Relaxed structures: Fm-3m Ni(111) on P63/mmc MoSe2(0001)

7 cells of Ni(111) on 4 of MoSe2(0001), with [3-1-2] along [11-20]; the film is strained by +2.0% and +2.0% in the plane and −2.2% along its normal. The learned potential PET-MAD placed the film on the substrate, for up to three pairs of terminations. DFT then relaxed up to 6 Å on each side of the interface, with the rest of the substrate held and the rest of the film rigid, and the same atoms of each slab alone.

The interface (Mo16Ni42Se32), relaxed in r2SCAN+rVV10:
90
Lattice="6.6199 0 0 -3.31 5.733 0 0 0 48" pbc="T T F"
Se 1.66 0.955 6.542
Se 4.97 0.955 6.542
Se 0.005 3.822 6.542
Se 3.315 3.822 6.542
Mo 0.003 1.91 8.197
Mo 3.313 1.91 8.197
Mo -1.652 4.777 8.197
Mo 1.658 4.777 8.197
Se 1.657 0.954 9.845
Se 4.967 0.954 9.845
Se 0.002 3.821 9.845
Se 3.312 3.821 9.845
Se 0 1.911 13.13
Se 3.31 1.911 13.13
Se -1.655 4.777 13.13
Se 1.655 4.777 13.13
Mo 1.655 0.956 14.79
Mo 4.965 0.956 14.79
Mo 0 3.822 14.79
Mo 3.31 3.822 14.79
Se 0 1.911 16.449
Se 3.31 1.911 16.449
Se -1.655 4.777 16.449
Se 1.655 4.777 16.449
Se 1.655 0.956 19.693
Se 4.965 0.956 19.693
Se 0 3.822 19.693
Se 3.31 3.822 19.693
Mo 0 1.911 21.353
Mo 3.31 1.911 21.353
Mo -1.655 4.777 21.353
Mo 1.655 4.777 21.353
Se 1.655 0.956 23.012
Se 4.965 0.956 23.012
Se 0 3.822 23.012
Se 3.31 3.822 23.012
Se -0.003 1.903 26.157
Se 3.317 1.911 26.157
Se -1.655 4.777 26.16
Se 1.65 4.783 26.157
Mo 1.661 0.971 27.803
Mo 4.964 0.955 27.814
Mo 0.011 3.808 27.803
Mo 3.292 3.818 27.802
Se -1.656 4.776 29.407
Se 0.005 1.887 29.519
Se 3.326 1.927 29.519
Se 1.632 4.783 29.52
Ni -0.232 0.704 31.703
Ni 2.154 1.506 31.7
Ni 4.442 2.321 31.702
Ni 0.207 3.093 31.701
Ni 2.554 3.986 31.701
Ni -1.67 4.773 31.679
Ni 0.706 5.561 31.704
Ni 2.597 0.132 33.645
Ni -1.204 3.401 33.645
Ni 3.529 5.058 33.645
Ni 4.951 0.953 33.657
Ni 0.718 1.762 33.66
Ni 3.055 2.616 33.661
Ni 1.149 4.214 33.661
Ni 1.172 0.401 35.622
Ni 3.534 1.232 35.624
Ni -0.718 2.041 35.624
Ni 1.641 2.863 35.629
Ni 4.009 3.687 35.621
Ni -0.256 4.501 35.621
Ni 2.109 5.318 35.625
Ni -0.252 0.677 37.608
Ni 2.112 1.496 37.608
Ni 4.477 2.315 37.608
Ni 0.221 3.134 37.608
Ni 2.585 3.953 37.608
Ni -1.671 4.772 37.608
Ni 0.694 5.591 37.608
Ni 2.585 0.131 39.567
Ni 4.949 0.95 39.567
Ni 0.694 1.769 39.567
Ni 3.058 2.588 39.567
Ni -1.198 3.407 39.567
Ni 1.167 4.226 39.567
Ni 3.531 5.045 39.567
Ni 1.167 0.404 41.525
Ni 3.531 1.223 41.525
Ni -0.725 2.042 41.525
Ni 1.639 2.861 41.525
Ni 4.004 3.68 41.525
Ni -0.252 4.499 41.525
Ni 2.112 5.318 41.525

The strained slab of Fm-3m Ni(111) alone (Ni42), relaxed in r2SCAN+rVV10:
42
Lattice="6.6199 0 0 -3.31 5.733 0 0 0 23.04" pbc="T T F"
Ni -0.253 0.678 6.592
Ni 2.112 1.497 6.592
Ni 4.476 2.316 6.592
Ni 0.22 3.135 6.592
Ni 2.585 3.954 6.592
Ni -1.671 4.773 6.592
Ni 0.693 5.592 6.592
Ni 2.587 0.134 8.543
Ni 4.952 0.953 8.543
Ni 0.696 1.772 8.543
Ni 3.06 2.591 8.543
Ni -1.196 3.41 8.543
Ni 1.169 4.229 8.543
Ni 3.533 5.048 8.543
Ni 1.167 0.406 10.517
Ni 3.532 1.225 10.517
Ni -0.724 2.044 10.517
Ni 1.64 2.863 10.517
Ni 4.005 3.682 10.517
Ni -0.251 4.501 10.517
Ni 2.113 5.32 10.517
Ni -0.252 0.679 12.499
Ni 2.113 1.498 12.499
Ni 4.477 2.317 12.499
Ni 0.221 3.136 12.499
Ni 2.586 3.955 12.499
Ni -1.67 4.774 12.499
Ni 0.694 5.593 12.499
Ni 2.586 0.133 14.458
Ni 4.95 0.952 14.458
Ni 0.694 1.771 14.458
Ni 3.058 2.59 14.458
Ni -1.197 3.409 14.458
Ni 1.167 4.228 14.458
Ni 3.531 5.047 14.458
Ni 1.167 0.406 16.417
Ni 3.531 1.225 16.417
Ni -0.724 2.044 16.417
Ni 1.64 2.863 16.417
Ni 4.004 3.682 16.417
Ni -0.252 4.501 16.417
Ni 2.113 5.32 16.417
